Relaxed structures from a DFT study of an O vacancy near the interface of SiO2 on Si(111)

They can include metastable forms and reference structures, such as a clean host or a free molecule. Learned potentials proposed many of the starting structures, and made any amorphous part.

A periodic cell (H6O84Si182, charge +2), relaxed in HSE06:
272
Lattice="11.5491 0 0 0 13.3358 0 -0.2515 0.7446 30.4363" pbc="T T T"
Si 9.589 3.675 0.605
Si 9.547 10.28 0.642
Si 11.48 0.325 0.723
Si 0.024 6.991 0.704
Si 3.773 7.043 0.701
Si 1.856 10.342 0.725
Si 5.619 10.373 0.687
Si 3.794 0.47 0.836
Si 1.952 3.516 0.773
Si 5.654 3.664 0.839
Si 7.623 6.933 0.794
Si 7.642 0.331 1.222
Si 1.906 5.806 1.433
Si 7.581 9.218 1.393
Si 11.475 2.546 1.481
Si 7.654 2.625 1.488
Si 5.668 5.898 1.541
Si 9.612 5.881 1.456
Si 3.75 9.232 1.547
Si 11.485 9.215 1.483
Si 9.604 12.481 1.505
Si 1.877 12.567 1.479
Si 5.647 12.549 1.55
Si 3.815 2.574 1.797
Si 11.478 2.534 3.85
Si 1.878 5.83 3.812
Si 9.59 5.855 3.82
Si 7.615 9.198 3.783
Si 11.473 9.192 3.836
Si 1.859 12.547 3.845
Si 7.648 2.529 3.888
Si 5.686 5.878 3.884
Si 3.775 9.201 3.885
Si 5.699 12.538 3.93
Si 9.55 12.517 3.891
Si 3.79 2.545 4.079
Si 9.568 1.41 4.649
Si 7.642 4.779 4.615
Si 11.496 4.75 4.633
Si 1.845 8.059 4.607
Si 5.708 8.1 4.644
Si 9.539 8.084 4.601
Si 7.625 11.392 4.642
Si 11.496 11.406 4.635
Si 1.829 1.407 4.69
Si 5.733 1.414 4.713
Si 3.779 4.785 4.721
Si 3.754 11.417 4.67
Si 1.837 1.391 7.04
Si 9.56 1.396 7.007
Si -0.057 4.739 6.987
Si 7.644 4.744 6.975
Si 3.783 4.754 7.05
Si 1.854 8.055 6.964
Si 5.713 8.078 6.998
Si 9.55 8.067 6.973
Si 3.777 11.407 7.026
Si 7.636 11.387 7.002
Si 11.476 11.401 6.992
Si 5.729 1.391 7.053
Si 3.779 0.291 7.809
Si 7.647 0.266 7.795
Si 11.464 0.271 7.81
Si 1.852 3.624 7.789
Si 5.726 3.631 7.769
Si 9.561 3.628 7.754
Si 3.78 6.976 7.786
Si 7.629 6.961 7.779
Si 11.48 6.96 7.763
Si 1.841 10.269 7.763
Si 5.705 10.291 7.791
Si 9.56 10.28 7.783
Si 7.639 0.251 10.143
Si 1.857 3.61 10.134
Si 5.738 3.611 10.111
Si 9.56 3.617 10.104
Si -0.056 6.948 10.122
Si 3.784 6.948 10.13
Si 7.629 6.945 10.141
Si 1.835 10.251 10.119
Si 5.71 10.276 10.145
Si 9.564 10.274 10.147
Si 3.782 0.276 10.168
Si 11.46 0.255 10.163
Si -0.082 2.494 10.886
Si 3.805 2.527 10.886
Si 7.654 2.478 10.885
Si 1.866 5.828 10.914
Si 5.697 5.819 10.911
Si 9.568 5.841 10.884
Si 3.77 9.165 10.894
Si 7.64 9.169 10.925
Si 1.845 12.464 10.897
Si 5.709 12.489 10.939
Si -0.083 9.147 10.96
Si 9.536 12.482 10.974
Si -0.076 2.482 13.226
Si 3.823 2.538 13.228
Si 7.671 2.457 13.232
Si 9.584 5.833 13.228
Si 3.764 9.149 13.234
Si 1.841 12.435 13.241
Si 1.88 5.812 13.272
Si 5.693 5.792 13.266
Si -0.097 9.125 13.34
Si 7.646 9.156 13.283
Si 5.707 12.475 13.299
Si 9.514 12.476 13.345
Si 1.893 1.366 13.83
Si 7.669 4.691 13.924
Si 5.7 8.035 13.947
Si 5.721 1.39 14
Si -0.057 4.699 14.008
Si 3.773 11.348 14.046
Si 9.581 1.378 14.109
Si 1.867 8.023 14.061
Si 9.511 8.002 14.149
Si -0.106 11.364 14.08
Si 3.774 4.721 14.167
Si 7.591 11.343 14.174
Si 1.94 1.335 16.112
Si 7.695 4.632 16.235
Si 5.72 1.372 16.335
Si -0.032 4.699 16.349
Si 5.688 8.014 16.262
Si 1.876 8.003 16.414
Si 3.741 11.317 16.397
Si 11.393 11.344 16.439
Si 9.616 1.379 16.499
Si 3.781 4.709 16.601
Si 9.461 7.921 16.551
Si 7.542 11.301 16.582
Si 3.801 13.566 17.027
Si 1.811 3.454 17.11
Si 5.801 3.592 17.113
Si 1.774 10.234 17.118
Si 0.091 13.609 17.061
Si 7.616 13.605 17.137
Si 9.614 3.645 17.22
Si 7.423 6.745 17.171
Si -0.051 6.898 17.178
Si 3.853 7.011 17.295
Si 5.562 10.117 17.285
Si 9.489 10.158 17.284
H 3.755 13.633 18.506
O 0.598 0.468 18.635
O 1.497 3.042 18.695
O 6.147 3.777 18.725
O 6.854 6.381 18.71
O 7.425 0.459 18.765
O 1.677 10.229 18.754
O 9.719 3.863 18.864
O 4.153 7.371 18.903
O 5.281 9.778 18.9
O 9.54 10.012 18.935
Si 1.211 1.68 19.513
Si 0.178 6.739 19.504
Si 6.537 5.063 19.626
H 1.21 5.741 19.864
Si 4.583 8.64 19.851
O 10.269 6.194 20.072
O 0.649 8.186 20.127
Si 8.028 13.262 20.139
Si 9.501 4.763 20.198
Si 1.662 9.461 20.163
O 7.936 11.658 20.2
O 2.576 1.245 20.263
O 9.558 13.731 20.29
O 7.908 4.849 20.45
Si 8.906 10.376 20.366
O 3.194 9.104 20.541
O 0.128 1.909 20.689
O 5.28 5.141 20.681
O 8.029 9.185 21.002
O 5.596 8.348 21.113
Si 10.686 0.816 21.35
O 1.156 10.517 21.266
O 7.211 0.566 21.355
O 10.074 10.69 21.415
O 10.046 4.069 21.541
O 4.764 1.477 21.604
Si 3.161 1.565 21.714
O -0.053 12.843 21.805
Si 6.797 8.995 22.018
Si -0.082 11.239 21.975
Si 5.986 0.749 22.334
O 2.752 3.05 22.251
Si 5.214 5.368 22.269
O 10.058 1.635 22.609
O 6.567 6.161 22.559
O 1.413 6.773 22.632
O 6.263 10.371 22.661
Si 10.387 3.207 22.83
O 3.917 6.167 22.807
O 2.608 13.849 22.818
H 0.723 7.362 22.936
O 5.494 12.737 23.02
O 5.521 4.047 23.203
O 0.349 3.438 23.262
O 7.378 8.268 23.399
O -0.012 10.882 23.536
O 6.515 1.669 23.567
Si 1.902 3.395 23.599
Si 2.539 6.278 23.674
Si 5.982 11.433 23.814
Si 6.98 6.812 23.948
O 9.518 3.702 24.108
O 2.326 4.788 24.239
Si 5.973 2.973 24.263
Si 2.231 0.703 24.382
O 0.743 13.52 24.65
O 2.212 2.276 24.714
O 8.082 5.825 24.651
O 4.799 11.039 24.834
O 7.285 11.722 24.755
Si 0.702 10.606 24.936
H 9.844 13.147 24.886
O 5.723 6.809 24.979
O 2.429 7.167 25.037
O 2.272 10.944 24.967
Si 8.627 4.423 25.184
O 0.614 9.031 25.221
O 4.804 2.814 25.338
O 3.341 13.289 25.281
O 7.366 3.193 25.394
Si 3.532 11.711 25.578
Si 11.096 13.046 25.627
O -0.051 11.524 26.037
Si 1.514 8.004 26.077
Si 7.511 12.18 26.287
O 7.538 13.827 26.28
Si 5.68 6.412 26.549
O 9.246 4.601 26.648
Si 7.381 1.988 26.779
O 5.638 4.814 26.763
Si 4.934 3.371 26.859
O 8.881 11.558 26.891
O 11.005 13.973 26.943
O 0.374 7.255 26.978
O 7.06 6.99 27.107
O 2.507 8.73 27.135
O 3.738 11.585 27.183
O 4.39 6.958 27.298
O 6.329 11.701 27.258
O 5.999 2.321 27.512
O 8.566 2.408 27.741
O 3.582 3.388 27.667
O 10.569 9.51 27.723
O 11.03 3.111 27.914
O 4.972 9.419 27.878
O 1.626 1.701 27.999
Si 9.543 3.694 27.965
O 9.464 7.172 28.029
Si 10.893 7.935 28.035
Si 3.815 8.293 27.979
O 8 9.346 27.962
Si 9.234 10.404 27.986
Si 5.046 11.034 27.964
Si 0.028 1.591 28.089
Si 7.959 7.743 28.183
Si 2.683 2.637 28.772
O 9.241 4.402 29.372
O 9.336 11.117 29.432
O 11.112 1.008 29.517
O -0.035 7.784 29.507
O 3.454 7.954 29.502
O 5.112 11.424 29.522
O 1.949 3.8 29.629
O 7.297 7.44 29.606
O 3.587 1.634 29.668
H 1.634 11.066 29.67
H 5.315 4.35 29.789

A periodic cell (H6O84Si182, charge +1, net moment 1 μB), relaxed in HSE06:
272
Lattice="11.5491 0 0 0 13.3358 0 -0.2515 0.7446 30.4363" pbc="T T T"
Si 9.556 3.663 0.619
Si 11.462 0.304 0.732
Si 0.021 6.993 0.719
Si 3.777 7.043 0.718
Si 1.857 10.344 0.744
Si 9.556 10.312 0.655
Si 5.613 10.401 0.702
Si 7.636 0.321 0.819
Si 3.81 0.448 0.84
Si 1.948 3.506 0.785
Si 5.68 3.657 0.841
Si 7.622 6.942 0.807
Si 1.906 5.802 1.434
Si 7.583 9.232 1.386
Si 11.464 2.538 1.474
Si 7.649 2.558 1.48
Si 5.671 5.89 1.546
Si 9.608 5.875 1.459
Si 11.48 9.218 1.49
Si 9.552 12.514 1.493
Si 1.876 12.574 1.485
Si 5.698 12.58 1.534
Si 3.756 9.236 1.553
Si 3.826 2.567 1.785
Si 7.651 2.542 3.85
Si 11.473 2.53 3.845
Si 1.88 5.831 3.814
Si 9.586 5.857 3.824
Si 7.617 9.208 3.78
Si 11.474 9.199 3.843
Si 5.692 5.877 3.889
Si 3.778 9.208 3.891
Si 1.859 12.543 3.85
Si 5.695 12.539 3.889
Si 9.559 12.514 3.852
Si 3.799 2.539 4.071
Si 9.557 1.405 4.631
Si 11.495 4.748 4.627
Si 7.644 4.769 4.618
Si 1.847 8.062 4.606
Si 5.711 8.102 4.64
Si 9.539 8.088 4.598
Si 7.627 11.409 4.625
Si 11.486 11.417 4.636
Si 1.831 1.409 4.681
Si 5.747 1.411 4.695
Si 3.782 4.78 4.714
Si 3.767 11.428 4.67
Si 1.838 1.392 7.032
Si 5.732 1.392 7.035
Si 9.559 1.395 6.989
Si -0.058 4.739 6.981
Si 3.785 4.753 7.044
Si 7.644 4.751 6.972
Si 1.855 8.057 6.963
Si 5.715 8.082 6.994
Si 9.549 8.071 6.97
Si 3.774 11.407 7.022
Si 7.636 11.392 6.984
Si 11.481 11.4 6.989
Si 9.559 3.626 7.747
Si 3.782 0.293 7.801
Si 7.647 0.268 7.787
Si 11.463 0.273 7.802
Si 1.852 3.624 7.783
Si 5.728 3.629 7.762
Si 3.782 6.975 7.781
Si 7.63 6.964 7.78
Si 11.479 6.961 7.759
Si 1.842 10.271 7.766
Si 5.708 10.296 7.784
Si 9.559 10.286 7.777
Si 7.639 0.252 10.135
Si 1.857 3.611 10.129
Si 5.738 3.612 10.105
Si 9.56 3.617 10.097
Si -0.057 6.949 10.118
Si 3.785 6.948 10.126
Si 7.63 6.949 10.14
Si 1.835 10.25 10.119
Si 5.71 10.278 10.139
Si 9.562 10.275 10.141
Si 3.782 0.277 10.161
Si 11.46 0.257 10.156
Si -0.083 2.495 10.883
Si 3.805 2.527 10.883
Si 7.654 2.478 10.882
Si 1.866 5.829 10.911
Si 5.698 5.819 10.907
Si 9.568 5.841 10.882
Si 3.771 9.166 10.892
Si 7.64 9.172 10.925
Si 1.845 12.466 10.893
Si 5.71 12.491 10.935
Si -0.085 9.148 10.958
Si 9.536 12.484 10.969
Si -0.076 2.482 13.223
Si 3.823 2.538 13.225
Si 7.671 2.458 13.228
Si 9.584 5.833 13.226
Si 3.764 9.148 13.232
Si 1.84 12.436 13.237
Si 1.879 5.812 13.269
Si 5.693 5.792 13.263
Si -0.098 9.125 13.337
Si 7.646 9.158 13.283
Si 5.706 12.475 13.295
Si 9.514 12.477 13.341
Si 1.893 1.366 13.83
Si 7.668 4.691 13.925
Si 5.7 8.035 13.948
Si 5.721 1.391 13.999
Si -0.057 4.699 14.008
Si 3.772 11.348 14.044
Si 9.58 1.378 14.108
Si 1.867 8.023 14.06
Si 9.51 8.002 14.15
Si -0.107 11.364 14.079
Si 3.773 4.721 14.166
Si 7.59 11.345 14.172
Si 1.939 1.335 16.112
Si 7.693 4.632 16.237
Si 5.72 1.372 16.336
Si -0.033 4.698 16.349
Si 5.688 8.014 16.263
Si 1.875 8.003 16.414
Si 3.74 11.317 16.396
Si 11.392 11.343 16.437
Si 9.614 1.379 16.499
Si 3.779 4.709 16.6
Si 9.459 7.921 16.553
Si 7.54 11.301 16.581
Si 3.8 13.565 17.027
Si 1.81 3.453 17.111
Si 5.799 3.592 17.115
Si 1.772 10.234 17.12
Si 0.09 13.608 17.061
Si 7.615 13.604 17.14
Si 9.613 3.645 17.222
Si 7.422 6.745 17.174
Si -0.052 6.897 17.18
Si 3.852 7.011 17.296
Si 5.561 10.116 17.286
Si 9.487 10.16 17.285
H 3.755 13.631 18.507
O 0.597 0.467 18.637
O 1.495 3.04 18.698
O 6.144 3.777 18.729
O 6.853 6.381 18.715
O 1.676 10.23 18.757
O 7.424 13.791 18.77
O 9.718 3.861 18.868
O 4.151 7.371 18.906
O 5.279 9.779 18.903
O 9.536 10.02 18.939
Si 1.21 1.678 19.515
Si 0.177 6.739 19.505
Si 6.535 5.063 19.63
H 1.209 5.743 19.869
Si 4.583 8.64 19.853
O 10.27 6.191 20.077
O 0.648 8.186 20.129
Si 8.028 13.265 20.146
Si 9.499 4.76 20.202
Si 1.661 9.461 20.165
O 7.933 11.66 20.215
O 2.576 1.243 20.263
O 9.559 13.73 20.293
Si 8.904 10.377 20.372
O 7.906 4.849 20.453
O 3.193 9.104 20.543
O 0.129 1.904 20.693
O 5.279 5.139 20.688
O 8.028 9.183 21.003
O 5.596 8.347 21.115
O 1.154 10.515 21.27
O 7.215 0.577 21.36
Si 10.686 0.814 21.355
O 10.073 10.685 21.42
O 10.042 4.064 21.544
O 4.764 1.473 21.601
Si 3.162 1.562 21.715
O -0.055 12.838 21.808
Si 6.797 8.991 22.022
Si -0.083 11.234 21.983
Si 5.986 0.751 22.34
O 2.753 3.048 22.25
Si 5.212 5.366 22.277
O 10.057 1.632 22.612
O 6.562 6.165 22.564
O 1.41 6.782 22.645
O 6.267 10.368 22.664
Si 10.384 3.205 22.836
O 3.912 6.163 22.811
O 2.609 13.846 22.817
H 0.729 7.375 22.961
O 5.5 12.731 23.014
O 5.523 4.045 23.207
O 0.349 3.434 23.258
O 7.38 8.264 23.402
O -0.012 10.874 23.542
O 6.503 1.669 23.576
Si 1.902 3.391 23.599
Si 2.537 6.277 23.685
Si 5.987 11.431 23.818
Si 6.98 6.809 23.956
O 9.52 3.701 24.114
O 2.321 4.785 24.239
Si 5.972 2.976 24.277
Si 2.232 0.697 24.383
O 8.084 5.82 24.647
O 0.744 13.513 24.646
O 2.213 2.271 24.711
O 4.798 11.035 24.828
O 7.288 11.72 24.757
Si 0.704 10.604 24.944
H 9.849 13.143 24.89
O 5.723 6.806 24.985
O 2.426 7.16 25.049
O 2.273 10.943 24.963
Si 8.625 4.419 25.193
O 0.62 9.028 25.225
O 4.799 2.826 25.347
O 3.346 13.285 25.277
O 7.364 3.193 25.394
Si 3.535 11.707 25.58
Si 11.1 13.049 25.635
O -0.045 11.525 26.041
Si 1.512 7.999 26.091
Si 7.511 12.174 26.294
O 7.535 13.822 26.28
Si 5.683 6.414 26.56
O 9.246 4.605 26.652
Si 7.383 1.977 26.794
O 5.649 4.815 26.77
Si 4.936 3.376 26.874
O 8.883 11.553 26.892
O 11.012 13.984 26.939
O 0.369 7.252 26.985
O 7.06 7.002 27.109
O 2.506 8.724 27.145
O 3.738 11.579 27.181
O 4.386 6.953 27.3
O 6.324 11.692 27.252
O 5.999 2.319 27.513
O 8.579 2.407 27.728
O 3.586 3.397 27.679
O 10.569 9.507 27.717
O 11.032 3.117 27.914
O 4.972 9.412 27.864
O 1.631 1.717 27.979
Si 9.545 3.697 27.976
O 9.461 7.173 28.035
Si 10.889 7.935 28.047
Si 3.817 8.289 27.991
O 8.002 9.349 27.968
Si 9.238 10.405 27.998
Si 5.045 11.027 27.971
Si 0.036 1.598 28.094
Si 7.957 7.747 28.197
Si 2.683 2.638 28.782
O 9.235 4.406 29.374
O 9.351 11.117 29.435
O 11.132 1.007 29.516
O -0.038 7.789 29.516
O 3.463 7.954 29.512
O 5.104 11.409 29.522
O 1.943 3.799 29.633
O 7.292 7.443 29.614
O 3.577 1.624 29.667
H 1.634 11.063 29.689
H 5.301 4.367 29.791

A periodic cell (H6O84Si182), relaxed in HSE06:
272
Lattice="11.5491 0 0 0 13.3358 0 -0.2515 0.7446 30.4363" pbc="T T T"
Si 7.582 0.281 0.389
Si 9.542 3.642 0.582
Si 11.446 0.293 0.682
Si 1.942 3.468 0.746
Si 0.009 6.915 0.723
Si 3.733 6.928 0.737
Si 1.842 10.295 0.721
Si 9.583 10.288 0.653
Si 5.604 10.355 0.665
Si 3.76 0.403 0.782
Si 5.663 3.623 0.823
Si 7.612 6.862 0.851
Si 7.586 9.183 1.327
Si 7.632 2.468 1.36
Si 11.452 2.514 1.447
Si 9.483 12.528 1.362
Si 5.702 12.568 1.408
Si 1.872 5.734 1.493
Si 9.601 5.822 1.504
Si 3.747 9.165 1.491
Si 11.481 9.156 1.48
Si 1.84 12.53 1.456
Si 5.649 5.836 1.585
Si 3.811 2.517 1.749
Si 7.612 9.175 3.732
Si 9.518 12.513 3.746
Si 7.637 2.483 3.755
Si 11.465 2.504 3.819
Si 3.772 9.166 3.839
Si 11.469 9.157 3.828
Si 1.841 12.511 3.816
Si 5.704 12.528 3.785
Si 1.858 5.79 3.851
Si 5.677 5.838 3.911
Si 9.58 5.819 3.85
Si 3.784 2.503 4.037
Si 9.541 1.38 4.59
Si 7.632 4.705 4.584
Si 1.845 8.035 4.6
Si 5.707 8.077 4.618
Si 9.526 8.06 4.588
Si 3.775 11.404 4.592
Si 7.615 11.386 4.567
Si 11.446 11.399 4.567
Si 1.819 1.377 4.657
Si 5.74 1.379 4.652
Si 3.768 4.735 4.721
Si 11.481 4.705 4.651
Si 7.634 4.713 6.945
Si 7.627 11.379 6.938
Si 11.456 11.389 6.934
Si 1.829 1.372 7.011
Si 5.725 1.371 6.998
Si 9.546 1.378 6.955
Si 3.775 4.726 7.045
Si 11.481 4.713 6.995
Si 1.851 8.042 6.954
Si 5.709 8.068 6.975
Si 9.539 8.054 6.958
Si 3.776 11.393 6.961
Si 9.545 3.601 7.743
Si 11.472 6.946 7.749
Si 1.833 10.27 7.719
Si 3.777 0.273 7.772
Si 7.637 0.251 7.761
Si 11.448 0.256 7.773
Si 1.844 3.599 7.787
Si 5.72 3.604 7.754
Si 7.62 6.935 7.757
Si 3.779 6.957 7.768
Si 5.702 10.287 7.756
Si 9.545 10.275 7.752
Si 7.631 0.249 10.113
Si 3.778 0.272 10.139
Si 11.449 0.252 10.132
Si 1.851 3.601 10.132
Si 5.731 3.603 10.099
Si 9.55 3.607 10.093
Si -0.062 6.943 10.11
Si 3.782 6.941 10.115
Si 7.623 6.937 10.125
Si 1.83 10.255 10.081
Si 5.706 10.279 10.116
Si 9.554 10.274 10.121
Si 3.801 2.52 10.884
Si 7.645 2.472 10.88
Si 11.458 2.488 10.879
Si 1.863 5.825 10.908
Si 5.692 5.813 10.907
Si 9.562 5.833 10.879
Si -0.087 9.15 10.935
Si 3.765 9.167 10.867
Si 7.631 9.167 10.907
Si 1.837 12.466 10.873
Si 5.706 12.491 10.925
Si 9.526 12.483 10.954
Si -0.082 2.489 13.22
Si 3.819 2.547 13.231
Si 7.663 2.467 13.228
Si 9.582 5.836 13.228
Si 3.764 9.158 13.211
Si 1.831 12.446 13.22
Si 1.879 5.82 13.271
Si 5.69 5.799 13.269
Si -0.097 9.134 13.317
Si 7.64 9.166 13.271
Si 5.706 12.491 13.29
Si 9.504 12.489 13.327
Si 1.887 1.374 13.831
Si 7.665 4.698 13.939
Si 5.717 1.406 14.016
Si -0.055 4.705 14.018
Si 5.695 8.046 13.951
Si 3.768 11.361 14.019
Si 9.572 1.39 14.107
Si 1.87 8.037 14.053
Si 9.51 8.015 14.133
Si 11.43 11.373 14.061
Si 3.77 4.732 14.185
Si 7.588 11.355 14.172
Si 1.93 1.349 16.113
Si 7.696 4.656 16.256
Si 5.694 8.042 16.272
Si 5.716 1.412 16.359
Si -0.019 4.715 16.366
Si 1.887 8.037 16.411
Si 3.738 11.344 16.366
Si 11.371 11.361 16.419
Si 9.605 1.411 16.497
Si 9.469 7.944 16.534
Si 3.776 4.741 16.636
Si 7.544 11.331 16.588
Si 0.068 13.624 17.048
Si 3.797 13.585 17.019
Si 1.815 3.454 17.145
Si 1.764 10.276 17.09
Si 5.801 3.638 17.16
Si 9.623 3.678 17.244
Si 7.439 6.78 17.178
Si -0.04 6.929 17.168
Si 7.611 13.639 17.156
Si 3.861 7.061 17.334
Si 5.557 10.158 17.276
Si 9.48 10.168 17.305
H 3.743 13.624 18.498
O 0.54 0.459 18.627
O 1.517 2.996 18.72
O 6.898 6.444 18.727
O 1.656 10.311 18.721
O 7.432 0.504 18.781
O 6.142 3.858 18.769
O 9.75 3.903 18.883
O 4.165 7.459 18.934
O 5.262 9.862 18.893
O 9.523 9.976 18.954
Si 1.186 1.634 19.534
Si 0.18 6.823 19.498
Si 6.566 5.143 19.67
H 1.23 5.847 19.868
Si 4.561 8.753 19.876
O 10.276 6.263 20.048
O 0.617 8.287 20.1
Si 1.624 9.567 20.144
O 7.942 11.669 20.133
Si 9.542 4.815 20.22
Si 8.022 13.276 20.156
O 2.528 1.096 20.253
O 9.544 13.756 20.333
Si 8.893 10.388 20.384
O 7.948 4.892 20.462
O 3.152 9.211 20.523
O 0.111 1.903 20.702
O 5.328 5.298 20.72
O 8.012 9.228 21.071
O 5.542 8.562 21.178
O 1.118 10.65 21.218
O 7.203 0.522 21.384
Si 10.632 0.885 21.422
O 10.057 10.738 21.423
O 4.761 1.416 21.514
O 10.15 4.167 21.552
Si 3.165 1.474 21.678
O -0.142 12.907 21.941
Si -0.113 11.296 22.014
O 2.708 2.969 22.112
Si 6.761 9.156 22.098
Si 5.194 5.434 22.332
Si 6.008 0.871 22.367
O 9.983 1.766 22.622
O 1.421 6.862 22.57
O 6.65 6.001 22.715
O 6.48 10.613 22.744
O 3.957 6.396 22.778
O 2.663 13.782 22.832
Si 10.427 3.315 22.882
H 0.65 7.295 22.936
O 5.08 4.055 23.18
O 5.538 12.928 23.196
O 0.419 3.332 23.263
O 6.552 1.945 23.424
O 7.144 8.322 23.449
Si 1.986 3.371 23.512
O 0.012 10.835 23.543
Si 2.552 6.338 23.603
Si 6.074 11.617 23.937
Si 7.042 6.823 24.032
O 2.383 4.809 24.052
Si 5.981 3.207 24.221
O 9.712 3.972 24.158
Si 2.303 0.705 24.397
O 2.413 2.294 24.64
O 8.431 6.264 24.679
O 0.784 13.612 24.675
O 7.234 4.002 24.804
O 4.841 11.045 24.799
O 2.31 10.863 24.927
H 9.885 13.102 24.87
O 2.372 7.138 25.008
Si 0.728 10.575 24.952
O 7.268 12.023 24.98
Si 8.644 4.695 25.097
O 5.806 6.577 25.071
O 0.585 9.015 25.289
O 3.33 13.228 25.341
O 5.116 2.761 25.509
Si 3.555 11.642 25.57
Si 11.138 13.067 25.621
O 0.028 11.55 26.033
Si 1.461 7.92 26.086
Si 7.492 12.004 26.592
O 9.029 4.539 26.658
Si 5.737 6.264 26.661
O 0.33 7.116 26.945
O 8.914 11.288 26.903
O 10.983 13.967 26.94
Si 5.158 3.247 27.052
O 5.854 4.712 27.082
O 7.006 7.088 27.174
O 2.452 8.558 27.195
O 6.341 11.097 27.224
O 3.751 11.41 27.162
O 4.349 6.773 27.275
O 7.435 13.439 27.338
O 3.678 3.359 27.656
O 10.933 3.145 27.808
O 10.629 9.364 27.77
O 1.59 1.826 27.859
Si 0.001 1.665 28.024
O 5.957 2.184 27.969
Si 9.418 3.668 27.965
O 9.455 7.043 28.043
Si 3.722 8.032 28.044
Si 4.988 10.786 28.004
O 8.527 2.331 28.058
Si 10.893 7.775 28.055
O 4.829 9.192 28.117
Si 9.321 10.269 28.09
Si 7.973 7.63 28.307
O 8.092 9.237 28.314
Si 7.287 1.354 28.371
Si 2.682 2.662 28.701
O 9.267 4.477 29.361
O 9.504 11.116 29.447
O 11.179 1.076 29.476
O -0.029 7.609 29.526
O 3.325 7.605 29.536
O 5.089 11.38 29.492
O 3.459 1.575 29.622
O 1.959 3.824 29.588
O 7.308 7.194 29.693
H 1.596 11.018 29.665
H 5.234 4.406 29.784
